Relaxed structures from a DFT study of the B20 CoSi(001) / 7.8 C atoms per nm² / B20 CoSi(001) junction

They can include metastable forms and reference structures, such as a clean host or a free molecule. Learned potentials proposed many of the starting structures, and made any amorphous part.

One of the parted halves (C3Co39Si39), relaxed in r2SCAN with the first 32 atoms held:
81
Lattice="8.7648 0 0 0 8.7648 0 0 0 37" pbc="T T F"
Co 0.091 1.72 26.326
Co 4.473 1.72 26.326
Co 0.091 6.102 26.326
Co 4.473 6.102 26.326
Si 0.958 3.958 26.373
Si 5.341 3.958 26.373
Si 0.958 8.341 26.373
Si 5.341 8.341 26.373
Si 2.329 1.767 27.194
Si 6.711 1.767 27.194
Co 3.197 3.911 27.241
Co 7.579 3.911 27.241
Si 2.329 6.149 27.194
Si 6.711 6.149 27.194
Co 3.197 8.293 27.241
Co 7.579 8.293 27.241
Co 1.005 0.443 28.517
Co 5.388 0.443 28.517
Co 1.005 4.826 28.517
Co 5.388 4.826 28.517
Si 0.138 2.587 28.564
Si 4.52 2.587 28.564
Si 0.138 6.97 28.564
Si 4.52 6.97 28.564
Si 3.15 0.396 29.385
Si 7.532 0.396 29.385
Co 2.282 2.634 29.432
Co 6.664 2.634 29.432
Si 3.15 4.779 29.385
Si 7.532 4.779 29.385
Co 2.282 7.017 29.432
Co 6.664 7.017 29.432
C 3.638 3.728 19.403
Si 4.685 2.323 19.689
Co 5.419 0.283 19.85
Si 4.519 6.983 19.82
C 0.622 2.33 19.895
Co 5.232 4.781 19.866
Si 0.162 7.183 19.895
Co 1.048 0.523 19.979
C 8.273 3.115 20
Si 3.248 0.338 20.443
Si 7.563 0.352 20.486
Si 7.485 4.727 20.536
Si 2.935 4.985 20.482
Co 2.329 2.695 20.637
Co 6.74 6.92 20.639
Co 6.638 2.555 20.705
Co 2.264 7.058 20.696
Co 0.128 1.856 21.841
Co 4.492 1.67 21.978
Si 5.308 3.923 21.975
Si 1.005 4.016 22.022
Co 0.073 6.071 21.955
Co 4.46 6.09 21.974
Si 5.363 8.28 21.982
Si 0.956 8.356 22.032
Si 6.731 1.73 22.811
Si 2.363 1.764 22.788
Si 6.703 6.12 22.809
Si 2.316 6.16 22.816
Co 7.589 8.262 22.846
Co 3.193 3.92 22.864
Co 7.58 3.903 22.859
Co 3.215 8.299 22.862
Co 5.399 0.416 24.131
Co 0.992 0.473 24.12
Co 5.389 4.804 24.14
Si 0.146 2.608 24.176
Si 4.525 2.574 24.172
Co 1.005 4.837 24.169
Si 0.134 6.974 24.195
Si 4.52 6.956 24.18
Si 3.15 0.396 24.999
Si 7.533 0.388 25.001
Co 2.286 2.625 25.037
Co 6.671 2.621 25.034
Si 3.154 4.772 25.004
Si 7.526 4.771 25.004
Co 2.281 7.023 25.042
Co 6.663 7.011 25.043

One of the parted halves (C4Co46Si46, net moment 1.9 μB), relaxed in r2SCAN with the first 32 atoms held:
96
Lattice="8.7648 0 0 0 8.7648 0 0 0 37" pbc="T T F"
Si 0.047 0.868 6.547
Si 4.429 0.868 6.547
Co 0.915 3.106 6.5
Co 5.297 3.106 6.5
Si 0.047 5.25 6.547
Si 4.429 5.25 6.547
Co 0.915 7.488 6.5
Co 5.297 7.488 6.5
Co 2.191 0.915 7.415
Co 6.574 0.915 7.415
Si 3.059 3.059 7.368
Si 7.441 3.059 7.368
Co 2.191 5.297 7.415
Co 6.574 5.297 7.415
Si 3.059 7.441 7.368
Si 7.441 7.441 7.368
Co 0 0 8.691
Co 4.382 0 8.691
Si 0.868 2.238 8.738
Si 5.25 2.238 8.738
Co 0 4.382 8.691
Co 4.382 4.382 8.691
Si 0.868 6.621 8.738
Si 5.25 6.621 8.738
Si 2.238 0.047 9.559
Si 6.621 0.047 9.559
Co 3.106 2.191 9.606
Co 7.488 2.191 9.606
Si 2.238 4.429 9.559
Si 6.621 4.429 9.559
Co 3.106 6.574 9.606
Co 7.488 6.574 9.606
Si 0.047 0.867 10.945
Si 4.429 0.87 10.947
Co 0.911 3.108 10.89
Co 5.292 3.111 10.892
Si 0.05 5.256 10.945
Co 0.912 7.489 10.893
Co 5.294 7.487 10.895
Si 4.429 5.253 10.953
Co 2.19 0.913 11.798
Co 6.571 0.919 11.802
Si 3.055 3.066 11.757
Si 7.436 3.064 11.753
Co 2.191 5.306 11.802
Co 6.572 5.301 11.812
Si 3.055 7.445 11.76
Si 7.44 7.444 11.76
Si 0.858 2.227 13.118
Si 5.252 2.242 13.141
Co 4.365 4.38 13.101
Co 8.744 4.384 13.077
Co 4.364 8.761 13.084
Co 8.752 8.763 13.091
Si 0.867 6.622 13.151
Si 5.245 6.612 13.15
Si 6.617 0.056 13.947
Si 2.232 0.064 13.964
Co 3.11 2.19 13.979
Co 7.486 2.198 13.978
Si 6.622 4.439 13.973
Si 2.232 4.459 13.958
Co 3.101 6.578 14.007
Co 7.497 6.584 13.99
Co 0.913 3.117 15.187
Co 5.28 3.147 15.282
Co 5.267 7.538 15.271
Co 0.894 7.56 15.284
Si 4.403 0.906 15.387
Si 0.021 5.231 15.42
Si 4.38 5.266 15.448
Si 0.029 0.936 15.46
Co 6.553 0.945 16.15
Si 3.054 3.168 16.106
Si 3.081 7.506 16.138
Si 7.448 7.551 16.107
Co 2.213 0.941 16.219
Si 7.526 3.091 16.151
Co 6.588 5.283 16.168
Co 2.164 5.291 16.262
Co 4.391 1.909 17.502
Co 4.483 6.247 17.52
Co 0.064 6.317 17.478
Si 5.431 4.015 17.749
Si 0.951 8.417 17.732
Si 5.365 8.405 17.679
Co 7.837 4.08 18.173
C 1.145 4.945 18.209
Co 7.534 8.466 18.234
C 2.66 1.577 18.347
Si 6.854 1.918 18.273
Si 6.687 6.258 18.309
Co 3.175 8.536 18.256
Si 2.385 6.35 18.382
C 1.859 2.581 18.641
C 1.079 3.625 18.586

One of the parted halves (C2Co39Si39, net moment 1.2 μB), relaxed in r2SCAN with the first 32 atoms held:
80
Lattice="8.7648 0 0 0 8.7648 0 0 0 37" pbc="T T F"
Co 0.091 1.72 26.326
Co 4.473 1.72 26.326
Co 0.091 6.102 26.326
Co 4.473 6.102 26.326
Si 0.958 3.958 26.373
Si 5.341 3.958 26.373
Si 0.958 8.341 26.373
Si 5.341 8.341 26.373
Si 2.329 1.767 27.194
Si 6.711 1.767 27.194
Co 3.197 3.911 27.241
Co 7.579 3.911 27.241
Si 2.329 6.149 27.194
Si 6.711 6.149 27.194
Co 3.197 8.293 27.241
Co 7.579 8.293 27.241
Co 1.005 0.443 28.517
Co 5.388 0.443 28.517
Co 1.005 4.826 28.517
Co 5.388 4.826 28.517
Si 0.138 2.587 28.564
Si 4.52 2.587 28.564
Si 0.138 6.97 28.564
Si 4.52 6.97 28.564
Si 3.15 0.396 29.385
Si 7.532 0.396 29.385
Co 2.282 2.634 29.432
Co 6.664 2.634 29.432
Si 3.15 4.779 29.385
Si 7.532 4.779 29.385
Co 2.282 7.017 29.432
Co 6.664 7.017 29.432
Co 5.372 0.467 19.828
Si 4.477 2.642 19.794
Co 5.323 4.847 19.835
Si 4.524 7.029 19.77
Co 1.039 0.542 19.946
C 0.616 2.365 19.874
Si 0.159 7.185 19.877
C 8.262 3.143 19.962
Si 3.225 0.377 20.431
Si 7.552 0.4 20.435
Si 3.095 4.802 20.437
Si 7.553 4.775 20.512
Co 6.718 6.983 20.612
Co 6.611 2.614 20.684
Co 2.279 2.655 20.701
Co 2.289 7.021 20.659
Co 0.077 1.825 21.86
Co 0.075 6.094 21.94
Co 4.458 6.13 21.94
Co 4.461 1.716 21.959
Si 0.996 4.034 21.97
Si 5.31 3.969 21.959
Si 5.361 8.326 21.95
Si 0.97 8.352 22.002
Si 6.705 1.743 22.787
Si 2.338 1.761 22.802
Co 7.583 3.911 22.837
Si 2.317 6.143 22.771
Si 6.695 6.154 22.784
Co 3.219 8.282 22.844
Co 7.592 8.283 22.824
Co 3.213 3.902 22.86
Co 5.386 0.434 24.121
Co 0.997 0.461 24.116
Co 1.004 4.841 24.144
Co 5.393 4.827 24.124
Si 0.143 2.606 24.162
Si 4.528 2.587 24.181
Si 0.134 6.98 24.179
Si 4.522 6.968 24.177
Si 3.149 0.398 24.985
Si 7.531 0.398 24.98
Co 2.28 2.636 25.039
Co 6.67 2.632 25.032
Si 3.149 4.783 24.991
Si 7.527 4.782 24.989
Co 2.278 7.022 25.037
Co 6.665 7.022 25.04
